Relaxed surfaces of Sb2FeTiNiZr (R3m)

Miller indices refer to the conventional cell with roughly a = 4.2 Å, c = 20.8 Å. A slab's termination, or an adsorbate's site, needn't be the most stable one. Unless it was free, the lattice is the bulk crystal's, which may come from another functional.

A (11-20) slab (5 Fe, 5 Ni, 10 Sb, 5 Ti and 5 Zr atoms), relaxed in r2SCAN+rVV10:
30
Lattice="7.2648 0 0 -2.4871 6.9295 0 0 0 23.5013" pbc="T T F"
Sb 2.399 3.533 7.287
Sb 7.193 0.061 7.392
Fe 2.65 0.931 7.602
Zr 0.047 5.278 7.574
Ti 4.695 1.725 7.669
Ni 4.771 4.376 7.744
Zr 1.374 1.732 9.564
Sb -1.155 3.432 9.642
Fe 1.283 4.388 9.579
Ti 3.584 5.149 9.593
Ni 6.068 0.859 9.661
Sb 1.257 6.907 9.685
Sb 0.052 0.007 11.751
Fe 2.601 0.912 11.751
Ti 4.813 1.734 11.751
Sb 2.445 3.478 11.751
Ni 4.824 4.314 11.751
Zr 0.039 5.216 11.751
Ni 6.068 0.859 13.84
Sb 1.257 6.907 13.816
Zr 1.374 1.732 13.937
Sb -1.155 3.432 13.859
Fe 1.283 4.388 13.922
Ti 3.584 5.149 13.908
Ti 4.695 1.725 15.832
Ni 4.771 4.376 15.758
Fe 2.65 0.931 15.899
Zr 0.047 5.278 15.928
Sb 7.193 0.061 16.109
Sb 2.399 3.533 16.214

A (01-15) slab (5 Fe, 5 Ni, 10 Sb, 5 Ti and 5 Zr atoms), relaxed in r2SCAN+rVV10 with the first 12 atoms held:
30
Lattice="4.2507 0 0 2.1253 9.1868 0 0 0 27.9453" pbc="T T F"
Sb 4.251 8.56 11.587
Ni 2.125 7.089 11.916
Ti 4.251 5.597 12.226
Sb 4.251 2.763 12.98
Fe 2.125 1.396 13.401
Zr 2.125 9.077 13.699
Sb 2.125 6.102 14.327
Ni 4.251 4.631 14.656
Ti 2.125 3.139 14.965
Sb 2.125 0.305 15.72
Fe 2.125 8.124 16.141
Zr 4.251 6.619 16.439
Sb 4.25 7.557 7.53
Fe 2.125 6.401 7.998
Zr 4.25 4.665 8.282
Sb 4.251 1.773 8.75
Ni 2.125 0.278 9.21
Ti 2.125 8.048 9.492
Sb 2.125 5.22 10.257
Fe 4.251 3.885 10.614
Zr 2.125 2.312 10.91
Sb 4.25 3.642 17.106
Ni 2.125 2.216 17.405
Ti 4.251 0.694 17.715
Sb 2.125 6.975 18.429
Fe 4.25 5.633 18.873
Zr 2.125 4.157 19.293
Sb 2.126 1.205 19.866
Ni 2.125 8.912 19.934
Ti 4.251 7.446 20.207

A (01-18) slab (5 Fe, 5 Ni, 10 Sb, 5 Ti and 5 Zr atoms), relaxed in r2SCAN+rVV10 with the first 6 atoms held:
30
Lattice="4.2507 0 0 0 11.9632 0 0 0 23.5984" pbc="T T F"
Ti 0 8.829 11.708
Ni 2.125 10.353 11.748
Zr 0 2.936 11.835
Sb 0 5.898 11.793
Sb 0 11.86 11.765
Fe 2.125 4.47 11.89
Sb 0 0.123 7.356
Sb 0 5.925 7.436
Ni 2.125 4.326 7.702
Zr 0 8.995 7.669
Ti 0 2.968 7.764
Fe 2.125 10.648 7.847
Ti 2.125 11.782 9.531
Ni 0 1.427 9.629
Sb 2.125 2.872 9.739
Zr 2.125 5.93 9.695
Fe 0 7.539 9.74
Sb 2.125 8.9 9.702
Ti 2.125 5.819 13.841
Ni 0 7.374 13.836
Sb 2.125 8.811 13.834
Sb 2.125 2.859 13.883
Fe 0 1.508 14.037
Zr 2.125 11.827 14.023
Ti 0 2.847 15.78
Ni 2.125 4.443 15.785
Fe 2.125 10.325 15.88
Sb 0 5.905 16.041
Zr 0 8.955 15.998
Sb 0 11.951 16.228

A (01-12) slab (5 Fe, 5 Ni, 10 Sb, 5 Ti and 5 Zr atoms), relaxed in r2SCAN+rVV10 with the first 14 atoms held:
30
Lattice="4.2507 0 0 0 7.2648 0 0 0 30.6205" pbc="T T F"
Ni 0 4.809 11.824
Fe 2.125 1.34 11.883
Zr 0 0.058 12.726
Ti 2.125 3.544 12.674
Sb 2.125 1.204 14.441
Sb 0 4.804 14.43
Fe 0 0.096 15.347
Ni 2.125 3.565 15.289
Ti 0 2.3 16.139
Zr 2.125 6.079 16.191
Sb 2.125 3.56 17.894
Sb 0 7.225 17.906
Ni 0 2.322 18.754
Fe 2.125 6.117 18.812
Sb 2.125 3.658 7.601
Sb 0 7.262 7.631
Fe 0 2.517 8.347
Ni 2.125 6.018 8.453
Ti 0 4.802 9.197
Zr 2.125 1.258 9.266
Sb 0 2.455 10.965
Sb 2.125 6.032 10.999
Ti 2.125 1.07 19.6
Zr 0 4.832 19.66
Sb 0 2.323 21.387
Sb 2.125 5.984 21.382
Ni 2.125 1.104 22.197
Fe 0 4.82 22.278
Ti 0 7.092 22.9
Zr 2.125 3.645 23.141

A (10-14) slab (5 Fe, 5 Ni, 10 Sb, 5 Ti and 5 Zr atoms), relaxed in r2SCAN+rVV10 with the first 16 atoms held:
30
Lattice="4.2507 0 0 0 8.417 0 0 0 29.8514" pbc="T T F"
Zr 0 0.05 11.924
Sb 2.125 2.112 11.954
Ti 0 4.132 12.014
Sb 2.125 6.293 11.974
Fe 0 2.23 13.38
Ni 0 6.297 13.481
Zr 2.125 2.196 14.914
Sb 0 4.259 14.944
Sb 0 0.022 14.964
Ti 2.125 6.279 15.005
Fe 2.125 4.376 16.37
Ni 2.125 0.027 16.471
Zr 0 4.343 17.905
Sb 2.125 6.405 17.935
Ti 0 0.008 17.995
Sb 2.125 2.169 17.955
Ni 0 2.202 7.815
Sb 0 0.01 8.82
Sb 0 4.288 9.027
Zr 2.125 6.397 8.97
Ti 2.125 2.048 9.114
Fe 2.125 8.41 10.381
Ni 2.125 4.199 10.539
Ni 0 2.126 19.376
Fe 0 6.525 19.397
Ti 2.125 2.166 20.941
Zr 2.125 6.378 20.893
Sb 0 0.129 20.966
Sb 0 4.261 20.996
Fe 2.125 0.676 22.112

A (11-20) slab (8 Fe, 8 Ni, 16 Sb, 8 Ti and 8 Zr atoms), relaxed in r2SCAN+rVV10 with the first 12 atoms held:
48
Lattice="7.2648 0 0 -2.4871 6.9295 0 0 0 29.8773" pbc="T T F"
Sb 3.691 0.021 13.876
Ni 6.053 0.869 13.876
Zr 1.301 1.771 13.876
Sb -1.218 3.474 13.876
Fe 1.34 4.392 13.876
Ti 3.544 5.183 13.876
Sb 0.026 0.009 16.001
Fe 2.583 0.927 16.001
Ti 4.788 1.718 16.001
Sb 2.447 3.486 16.001
Ni 4.809 4.333 16.001
Zr 0.058 5.235 16.001
Sb 2.377 3.553 7.283
Sb 7.167 0.08 7.392
Fe 2.629 0.951 7.6
Zr 0.021 5.294 7.573
Ti 4.67 1.746 7.672
Ni 4.75 4.393 7.747
Zr 1.349 1.749 9.56
Fe 1.262 4.406 9.574
Ti 3.561 5.168 9.592
Ni 6.045 0.876 9.665
Sb -1.179 3.453 9.653
Sb 1.232 6.924 9.685
Sb 0.027 0.018 11.745
Sb 2.433 3.491 11.727
Fe 2.581 0.928 11.754
Ti 4.787 1.734 11.766
Ni 4.804 4.333 11.761
Zr 0.037 5.236 11.759
Ni 6.048 0.868 18.116
Zr 1.281 1.771 18.118
Sb -1.216 3.482 18.132
Fe 1.337 4.393 18.123
Ti 3.544 5.199 18.112
Sb 3.677 0.026 18.15
Sb 2.476 3.46 20.193
Ni 4.801 4.341 20.212
Sb -2.422 6.917 20.225
Fe 2.506 0.941 20.304
Ti 4.805 1.703 20.285
Zr 0.106 5.214 20.317
Ni 5.993 0.928 22.131
Ti 3.426 5.211 22.205
Zr 1.265 1.829 22.304
Fe 1.385 4.415 22.277
Sb 5.923 3.545 22.485
Sb 3.62 0.088 22.594
